Relaxed structures: P4/nmm PbBrF(001) on C2/m Ga2O3(100)

2 cells of PbBrF(001) on 2 of Ga2O3(100), with [1-10] along [001]; the film is strained by +3.0% and −1.6% in the plane and −0.7% along its normal. The learned potential PET-MAD placed the film on the substrate, for up to three pairs of terminations. DFT then relaxed up to 6 Å on each side of the interface, with the rest of the substrate held and the rest of the film rigid, and the same atoms of each slab alone.

The interface (12 Br, 12 F, 32 Ga, 48 O and 12 Pb atoms), relaxed in r2SCAN+rVV10:
116
Lattice="0 5.807 0 -6.0793 0 0 0 0 60.48" pbc="T T F"
O -4.562 1.219 7.749
O -1.522 1.219 7.749
O -4.56 4.522 7.768
O -1.52 4.522 7.768
Ga -3.042 5.777 8.026
Ga -0.002 5.777 8.026
Ga -4.56 2.866 8.627
Ga -1.52 2.866 8.627
O -3.04 2.854 9.689
O 0 2.854 9.689
O -3.04 5.8 9.917
O 0 5.8 9.917
Ga -4.559 5.769 10.931
Ga -1.52 5.769 10.931
Ga -3.042 2.958 11.638
Ga -0.002 2.958 11.638
O -4.561 1.573 11.842
O -1.521 1.573 11.842
O -4.561 4.153 11.772
O -1.522 4.153 11.772
O -3.04 0.141 13.749
O 0 0.141 13.749
O -3.04 2.749 13.661
O 0 2.749 13.661
Ga -4.559 1.353 13.829
Ga -1.52 1.353 13.829
Ga -3.04 4.341 14.637
Ga 0 4.341 14.637
O -4.559 4.299 15.675
O -1.52 4.299 15.675
O -4.559 1.485 15.759
O -1.52 1.485 15.759
Ga -3.04 1.442 16.798
Ga 0 1.442 16.798
Ga -4.559 4.431 17.606
Ga -1.52 4.431 17.606
O -3.04 5.643 17.686
O 0 5.643 17.686
O -3.04 3.035 17.774
O 0 3.035 17.774
O -4.559 4.206 19.602
O -1.52 4.206 19.602
O -4.559 1.599 19.69
O -1.52 1.599 19.69
Ga -3.04 2.811 19.77
Ga 0 2.811 19.77
Ga -4.559 5.799 20.578
Ga -1.52 5.799 20.578
O -3.04 5.756 21.617
O 0 5.756 21.617
O -3.04 2.943 21.701
O 0 2.943 21.701
Ga -4.559 2.9 22.739
Ga -1.52 2.9 22.739
Ga -3.04 0.081 23.547
Ga 0 0.081 23.547
O -4.559 1.293 23.627
O -1.52 1.293 23.627
O -4.559 4.492 23.715
O -1.52 4.492 23.715
O -6.076 5.666 25.536
O -3.042 5.665 25.537
O -6.076 3.084 25.606
O -3.042 3.085 25.607
Ga -4.559 4.284 25.725
Ga -1.519 4.279 25.722
Ga -6.069 1.47 26.45
Ga -3.049 1.47 26.449
O -1.519 1.438 27.45
O -4.559 1.438 27.484
O -4.558 4.384 27.676
O -1.52 4.385 27.665
Ga -3.035 4.372 28.727
Ga -0.004 4.372 28.724
Ga -1.519 1.462 29.325
Ga -4.559 1.462 29.391
O -3.03 0.206 29.613
O -0.009 0.205 29.61
O -3.031 2.722 29.594
O -0.008 2.723 29.592
Br -4.583 1.476 32.365
Br -1.539 4.372 32.377
Pb -4.623 4.379 33.544
Pb -1.576 1.475 33.579
F -3.085 0.03 34.994
F -0.026 0.026 34.993
F -3.084 2.916 34.994
F -0.028 2.92 34.993
Pb -4.6 1.473 36.433
Pb -1.565 4.377 36.405
Br -1.555 1.473 37.606
Br -4.595 4.377 37.606
Br -4.594 1.475 39.855
Br -1.554 4.378 39.855
Pb -1.556 1.474 41.042
Pb -4.596 4.378 41.042
F -3.076 0.021 42.48
F -0.038 0.021 42.482
F -3.078 2.925 42.482
F -0.037 2.924 42.48
Pb -4.593 1.478 43.92
Pb -1.554 4.382 43.92
Br -1.555 1.473 45.106
Br -4.595 4.377 45.106
Br -4.594 1.475 47.355
Br -1.554 4.378 47.355
Pb -1.556 1.476 48.553
Pb -4.595 4.38 48.553
F -3.07 0.021 49.994
F -0.035 0.023 50
F -3.075 2.926 50
F -0.03 2.924 49.994
Pb -4.606 1.482 51.444
Pb -1.567 4.385 51.444
Br -1.542 1.471 52.713
Br -4.582 4.374 52.713

The strained slab of P4/nmm PbBrF(001) alone (12 Br, 12 F and 12 Pb atoms), relaxed in r2SCAN+rVV10:
36
Lattice="0 5.807 0 -6.0793 0 0 0 0 33.6" pbc="T T F"
Br -4.561 1.47 6.616
Br -1.521 4.374 6.615
Pb -1.606 1.478 7.869
Pb -4.645 4.381 7.87
F -3.078 0.024 9.3
F -0.034 0.015 9.3
F -3.074 2.919 9.298
F -0.038 2.928 9.299
Pb -4.609 1.473 10.733
Pb -1.571 4.375 10.734
Br -1.558 1.471 11.925
Br -4.597 4.374 11.925
Br -4.596 1.472 14.174
Br -1.557 4.376 14.174
Pb -1.558 1.472 15.361
Pb -4.598 4.375 15.361
F -3.079 0.019 16.799
F -0.04 0.019 16.802
F -3.08 2.923 16.802
F -0.039 2.922 16.799
Pb -4.596 1.476 18.239
Pb -1.556 4.38 18.239
Br -1.558 1.471 19.426
Br -4.597 4.374 19.426
Br -4.596 1.472 21.675
Br -1.557 4.376 21.675
Pb -1.558 1.474 22.872
Pb -4.598 4.378 22.872
F -3.072 0.018 24.313
F -0.038 0.02 24.319
F -3.077 2.924 24.319
F -0.033 2.922 24.313
Pb -4.609 1.479 25.764
Pb -1.569 4.383 25.764
Br -1.544 1.468 27.033
Br -4.584 4.372 27.033
